Relaxed surfaces of Li4Ta3NbO12 (R3)

Miller indices refer to the conventional cell with roughly a = 5.2 Å, c = 28.0 Å. A slab's termination, or an adsorbate's site, needn't be the most stable one. Unless it was free, the lattice is the bulk crystal's, which may come from another functional.

A (10-14) slab (12 Li, 3 Nb, 36 O and 9 Ta atoms), relaxed in r2SCAN with the first 20 atoms held:
60
Lattice="5.1364 0 0 0 10.9568 0 0 0 25.1159" pbc="T T F"
O 1.004 1.73 11.192
O 1.564 4.469 11.192
O 1.003 7.205 11.196
O 1.569 9.947 11.19
Ta 2.568 0.491 11.797
Ta 0 3.23 11.798
Ta 2.568 5.968 11.798
Nb 0 8.701 11.802
O 3.491 2.332 12.128
O 4.215 5.071 12.127
O 3.492 7.807 12.13
O 4.214 10.552 12.131
O 1.922 0.533 13.587
O 0.642 3.273 13.589
O 1.926 6.013 13.59
O 0.641 8.747 13.59
Li 2.568 2.664 13.926
Li 0 5.414 13.918
Li 2.568 8.158 13.916
Li 0 10.922 13.899
O 3.967 2.191 7.312
O 3.733 4.926 7.316
O 3.972 7.664 7.313
O 3.737 10.408 7.307
Ta 2.688 0.873 8.04
Ta 5.023 3.609 8.044
Nb 2.691 6.349 8.043
Ta 5.02 9.095 8.042
O 1.442 2.453 8.14
O 1.122 5.192 8.143
O 1.129 10.672 8.134
O 1.443 7.938 8.165
O 3.252 0.889 9.793
O 4.454 3.625 9.796
O 3.253 6.361 9.796
O 4.441 9.112 9.785
Li 2.524 3.011 10.23
Li 0.053 5.754 10.209
Li 2.507 8.511 10.184
Li 0.04 0.258 10.251
O 4.137 1.385 14.938
O 3.575 4.125 14.939
O 4.127 6.867 14.94
O 3.573 9.599 14.941
Nb 2.583 0.123 15.638
Ta 5.125 2.872 15.625
Ta 2.581 5.611 15.626
Ta 5.121 8.352 15.635
O 1.664 1.982 15.91
O 0.905 4.719 15.905
O 1.659 7.456 15.911
O 0.903 10.191 15.913
O 3.189 0.254 17.346
O 4.516 2.986 17.35
O 3.19 5.725 17.35
O 4.509 8.471 17.357
Li 2.861 2.154 17.48
Li 4.831 4.865 17.503
Li 2.871 7.6 17.509
Li 4.841 10.352 17.505

A (10-11) slab (12 Li, 3 Nb, 36 O and 9 Ta atoms), relaxed in r2SCAN with the first 23 atoms held:
60
Lattice="5.1364 0 0 -2.5682 9.3313 0 0 0 27.6577" pbc="T T F"
Li 0 4.944 11.424
O 1.646 1.036 11.847
O 3.572 3.368 11.842
Ta 0 1.991 11.9
Li 2.568 7.458 12.521
O 0.641 8.129 12.46
O 0.922 3.545 12.94
O -1.005 5.877 12.94
Ta 2.568 4.499 12.998
Li 2.568 0.666 13.615
O 4.49 1.311 13.556
O 1.646 6.054 14.037
O -1.565 8.383 14.04
Ta 0 7.008 14.096
Li 0 3.128 14.72
O 3.21 3.821 14.656
O 1.569 1.565 15.133
O 0.924 8.559 15.136
Nb 0 0.179 15.195
Li 2.568 5.651 15.816
O -0.642 6.33 15.755
O 4.214 1.743 16.238
O 1.004 4.075 16.233
O 2.806 0.254 6.617
O 0.852 2.732 7.243
Ta 2.28 1.567 7.694
Li -0.164 7.944 7.661
O -1.881 7.417 8.222
O 3.614 2.711 8.362
O 1.369 5.228 8.408
Ta 0.08 3.85 8.695
O 1.766 0.63 9.206
Li 2.579 9.082 9.335
O -1.096 5.106 9.526
Ta 2.512 6.355 9.508
O 0.963 7.764 9.592
O 0.752 3.094 10.215
Li 2.621 2.346 10.522
O 4.114 0.906 10.712
O -1.661 7.822 10.788
Nb -0.043 8.757 10.853
O 1.947 5.6 11.329
Ta 2.571 2.76 16.244
O -1.902 8.871 16.824
Li 0.019 8.02 16.875
O 3.474 4.166 17.389
O 1.54 6.578 17.378
Ta 0.02 5.166 17.502
Li -0.03 1.119 17.799
O 1.78 1.994 17.896
O -0.923 6.679 18.532
O 1.13 9.129 18.456
Ta 2.525 7.598 18.706
O 0.637 4.485 19.068
Li 2.367 3.722 19.243
Nb 2.386 0.852 19.29
O -1.686 9.185 19.697
Li 0.225 6.018 20.137
O 1.841 6.883 20.179
O 2.937 2.109 20.397

A (10-17) slab (16 Li, 4 Nb, 48 O and 12 Ta atoms), relaxed in r2SCAN with the first 30 atoms held:
80
Lattice="5.1364 0 0 -2.5682 13.8781 0 0 0 26.3892" pbc="T T F"
O 3.572 8.167 11.141
O 1.646 11.636 11.141
Li 0 3.87 11.271
Ta 2.568 9.775 11.32
O 0.641 1.693 11.559
O -0.999 5.528 11.878
O 0.922 8.999 11.88
Li 2.568 1.213 12.032
Ta 0 7.137 12.057
O -0.642 12.937 12.296
O 3.571 2.89 12.622
O 1.646 6.365 12.621
Nb 2.568 4.493 12.803
Li 2.568 12.45 12.773
O 3.21 10.299 13.033
O 4.132 0.253 13.356
O 0.924 3.72 13.359
Ta 0 1.86 13.536
Li 0 9.803 13.522
O -0.646 7.659 13.77
O 1.646 1.085 14.094
O 1.004 11.494 14.094
Li 2.568 7.197 14.224
Ta 0 13.101 14.273
O 3.21 5.019 14.512
O 1.569 8.854 14.831
O -1.646 12.326 14.832
Li 0 4.539 14.984
Ta 2.568 10.464 15.01
O 4.494 2.386 15.249
O 2.597 10.339 6.839
O 1.345 7.43 7.173
Li 0.227 2.962 7.839
Ta 2.489 8.841 7.783
Li 2.268 11.934 7.903
O 4.508 1.246 8.015
O 1.079 4.782 8.057
O -0.945 8.154 8.201
Ta 0.147 6.405 8.345
Li 2.731 0.503 8.357
O 3.607 5.493 8.445
O 0.628 12.358 8.624
O 1.766 2.283 8.772
Ta 2.608 3.881 9.187
O 1.8 9.41 9.404
O -1.577 13.426 9.618
O 4.272 3.205 9.692
Nb -0.074 1.059 9.765
Li -0.084 9.157 9.817
O 0.687 6.835 10.063
O -1.024 10.706 10.389
Ta 0.041 12.347 10.353
O 3.454 0.412 10.475
O 1.912 4.414 10.826
Li 2.551 6.536 10.764
Li 2.587 2.539 15.174
O 0.972 6.189 15.641
O -0.96 9.74 15.642
Li 0.105 0.075 15.717
Nb 0.008 7.814 15.811
O 0.794 13.589 16.07
O 3.436 7.09 16.323
O 1.56 3.618 16.411
Ta 2.564 5.324 16.619
O 1.839 10.99 16.784
O 4.166 4.372 17.072
Li 0.044 10.304 17.188
O 0.99 0.896 17.268
Ta 0.071 2.777 17.431
O 0.57 8.45 17.412
Ta 2.686 0.126 17.737
O 3.551 1.748 17.938
O -0.859 12.174 18.042
Li 2.178 7.8 18.134
O 2.06 5.866 18.295
Nb 2.512 11.651 18.44
O 1.386 13.097 18.958
O 0.628 3.159 19.076
Li 1.439 4.689 19.501
O 2.521 10.258 19.479

A (1 0 -1 10) slab (20 Li, 5 Nb, 60 O and 15 Ta atoms), relaxed in r2SCAN with the first 36 atoms held:
100
Lattice="5.1364 0 0 0 17.4564 0 0 0 26.382" pbc="T T F"
Li 0 6.206 11.28
Li 2.568 14.944 11.264
Nb 2.568 0.851 11.47
Ta 0 9.584 11.462
O 1.004 7.969 11.558
O 3.571 16.696 11.562
O 4.49 4.135 11.887
O 1.926 12.866 11.889
O 0.924 0.184 12.149
O 3.491 8.914 12.145
Li 2.568 3.756 12.413
Li 0 12.466 12.442
Ta 2.568 7.109 12.635
Ta 0 15.836 12.637
O 1.569 5.493 12.73
O 4.132 14.222 12.732
O 3.21 1.659 13.065
O 0.642 10.39 13.063
O 4.214 6.443 13.321
O 1.646 15.167 13.319
Li 0 1.266 13.612
Li 2.568 9.984 13.628
Nb 0 4.63 13.817
Ta 2.568 13.362 13.81
O 1.003 3.018 13.91
O 3.572 11.747 13.906
O 1.922 7.914 14.235
O 4.494 16.644 14.237
O 3.492 3.962 14.496
O 0.922 12.692 14.493
Li 0 7.535 14.76
Li 2.568 16.245 14.79
Ta 2.568 2.158 14.985
Ta 0 10.888 14.983
O 1.564 0.544 15.079
O 4.137 9.271 15.078
O 2.383 0.445 6.836
O 4.943 9.165 6.842
Li 4.694 4.504 7.794
O 3.981 6.36 7.809
Li 2.124 13.247 7.79
O 1.426 15.083 7.804
Li 1.893 1.941 7.981
Li 4.442 10.673 7.955
Ta 5.025 7.936 8.114
Ta 2.46 16.666 8.104
O 0.548 3.066 8.412
O 3.107 11.798 8.413
O 1.692 7.497 8.458
O 4.261 16.235 8.473
O 3.423 4.167 9.196
Ta 2.555 5.801 9.25
O 0.847 12.897 9.196
Nb 5.121 14.522 9.26
O 1.824 0.23 9.531
O 4.4 8.968 9.543
O 0.861 5.255 9.816
O 3.431 13.978 9.818
Li 5.09 0.004 10.099
Ta 0 3.236 10.2
Li 2.535 8.733 10.152
Ta 2.573 11.964 10.204
O 4.117 1.632 10.373
O 1.547 10.363 10.373
O 3.282 6.624 10.718
O 0.715 15.349 10.725
O 1.59 2.593 11.027
O 4.162 11.323 11.022
Li 2.532 5.536 15.245
Li 5.095 14.22 15.308
O 0.614 5.42 15.405
O 3.181 14.149 15.41
O 4.189 1.521 15.69
O 1.622 10.26 15.688
Nb 2.606 8.472 16.272
Ta 0.033 17.202 16.254
O 3.541 6.773 16.367
O 0.976 15.51 16.359
O 1.861 2.992 16.61
O 4.433 11.718 16.607
O 0.948 7.709 16.816
O 3.515 16.437 16.81
Li 0.027 2.463 17.121
Li 2.593 11.235 17.065
Ta 5.089 6.23 17.577
Ta 2.521 14.958 17.571
O 0.516 0.668 17.726
O 3.082 9.405 17.72
O 4.298 4.271 17.764
O 1.727 12.998 17.759
Ta 2.534 3.79 18.192
Nb 5.107 12.509 18.207
O 1.508 5.33 18.422
O 4.08 14.05 18.413
O 4.512 7.139 18.967
O 1.947 15.856 18.967
Li 1.801 0.449 19.089
Li 4.379 9.156 19.087
O 2.4 2.461 19.364
O 4.972 11.185 19.366
